Relaxed structures from a DFT study of the aqueous cleavage of the Ga-As bond of Ga(OH)2(H2O)-AsH2 (a cluster model of GaAs) by water; 6 further explicit waters, hydrolysis

They can include metastable forms and fragments. Learned potentials proposed many of the starting structures.

The reactants' complex (1 As, 1 Ga, 20 H and 10 O atoms, singlet), relaxed in B3LYP-D4 in a continuum of water:
32
pbc="F F F"
O 1.288 0.713 -1.274
Ga 2.103 -0.657 -0.126
O 0.571 -1.56 0.535
O 0.15 2.734 -0.108
As 3.616 -2.051 -1.419
O 0.668 1.819 2.421
O -0.775 0.021 -2.776
O -2.248 1.89 -1.185
O -3.135 -0.119 0.518
O -1.07 -0.36 2.266
O -1.597 -1.865 -1.084
O 2.705 0.53 1.194
H 0.897 1.524 -0.798
H 0.814 -2.447 0.845
H -0.771 2.504 -0.384
H 0.227 2.487 0.848
H 4.856 -1.294 -0.949
H 3.727 -3.081 -0.298
H 0 1.103 2.501
H 1.464 1.35 2.053
H 0.577 0.405 -1.91
H -0.706 -0.252 -3.703
H -2.639 1.231 -0.566
H -1.817 1.34 -1.871
H -2.485 -0.195 1.262
H -4.015 -0.205 0.914
H -0.437 -0.851 1.665
H -1.181 -0.922 3.048
H -2.275 -1.362 -0.584
H -0.791 -1.805 -0.506
H -1.127 -0.764 -2.265
H 3.408 0.14 1.734

The products' complex (1 As, 1 Ga, 20 H and 10 O atoms, singlet), relaxed in B3LYP-D4 in a continuum of water:
32
pbc="F F F"
O 2.275 -0.618 0.721
Ga 0.484 -0.163 0.744
O -0.393 -0.943 -0.699
O -0.354 -0.297 2.382
As -0.171 -3.807 1.676
O 1.63 2.152 -1.866
O -2.133 2.385 0.306
O 3.847 0.893 -0.859
O 0.41 0.02 -3.105
O -2.519 1.246 2.772
O -2.795 0.203 -1.23
O 0.368 1.72 0.354
H 2.642 -0.676 1.616
H -0.431 -1.91 -0.632
H -0.398 0.234 -3.596
H -0.494 -1.23 2.616
H 1.129 -3.724 0.886
H -0.078 -5.319 1.847
H 1.2 1.454 -2.42
H 2.497 1.754 -1.604
H -2.367 2.069 1.214
H -2.468 1.672 -0.292
H 4.302 0.299 -1.475
H 3.308 0.297 -0.27
H 0.095 -0.384 -2.254
H -1.027 -3.912 0.418
H -1.719 0.658 2.681
H -2.332 1.814 3.534
H -1.935 -0.264 -1.064
H -2.814 0.362 -2.186
H -0.597 2.049 0.304
H 0.838 1.963 -0.519

An intermediate (1 As, 1 Ga, 20 H and 10 O atoms, singlet), relaxed in B3LYP-D4 in a continuum of water:
32
pbc="F F F"
O -0.716 -0.505 -0.55
Ga 0.715 0.175 0.472
O 0.392 1.202 1.994
O 2.438 -0.449 0.131
As 0.18 -2.041 2.13
O 2.178 -1.656 -2.293
O -1.293 3.157 -0.486
O 1.214 0.727 -3.193
O -0.127 -3.025 -1.367
O -2.071 0.901 3.014
O -2.826 1.039 0.334
O 0.984 1.786 -0.757
H -0.696 -0.102 -1.433
H 0.505 2.145 1.802
H 0.143 -3.538 -0.59
H 2.697 -1.132 0.767
H -1.258 -2.468 2.328
H 0.727 -3.399 1.746
H 2.371 -1.25 -1.407
H 1.408 -2.237 -2.101
H -1.675 3.531 -1.295
H -1.923 2.441 -0.203
H 1.858 1.118 -3.802
H 1.576 -0.171 -2.963
H -0.397 -2.141 -0.999
H 0.592 -2.075 3.585
H -2.266 1.68 3.555
H -1.134 1.03 2.695
H -2.148 0.393 0.016
H -2.703 1.031 1.311
H 1.098 1.482 -1.704
H 0.159 2.353 -0.734

A reactant or product on its own (14 H and 7 O atoms, singlet), relaxed in B3LYP-D4 in a continuum of water:
21
pbc="F F F"
O 0.793 1.004 1.64
O 0.035 2.919 -0.239
O -1.562 -0.49 1.337
O -1.571 0.882 -1.12
O 0.506 -0.52 -2.343
O 1.842 -0.907 0.032
O -0.127 -2.723 0.677
H 0.6 1.766 1.045
H -0.068 0.534 1.701
H -0.504 3.644 0.112
H -0.616 2.263 -0.6
H -1.156 -1.372 1.14
H -2.307 -0.661 1.933
H -1.675 0.394 -0.273
H -0.878 0.375 -1.607
H 1.01 0.055 -2.937
H 1.085 -0.645 -1.553
H 1.575 -0.165 0.64
H 2.797 -1.027 0.144
H 0.657 -2.185 0.411
H -0.436 -3.139 -0.141
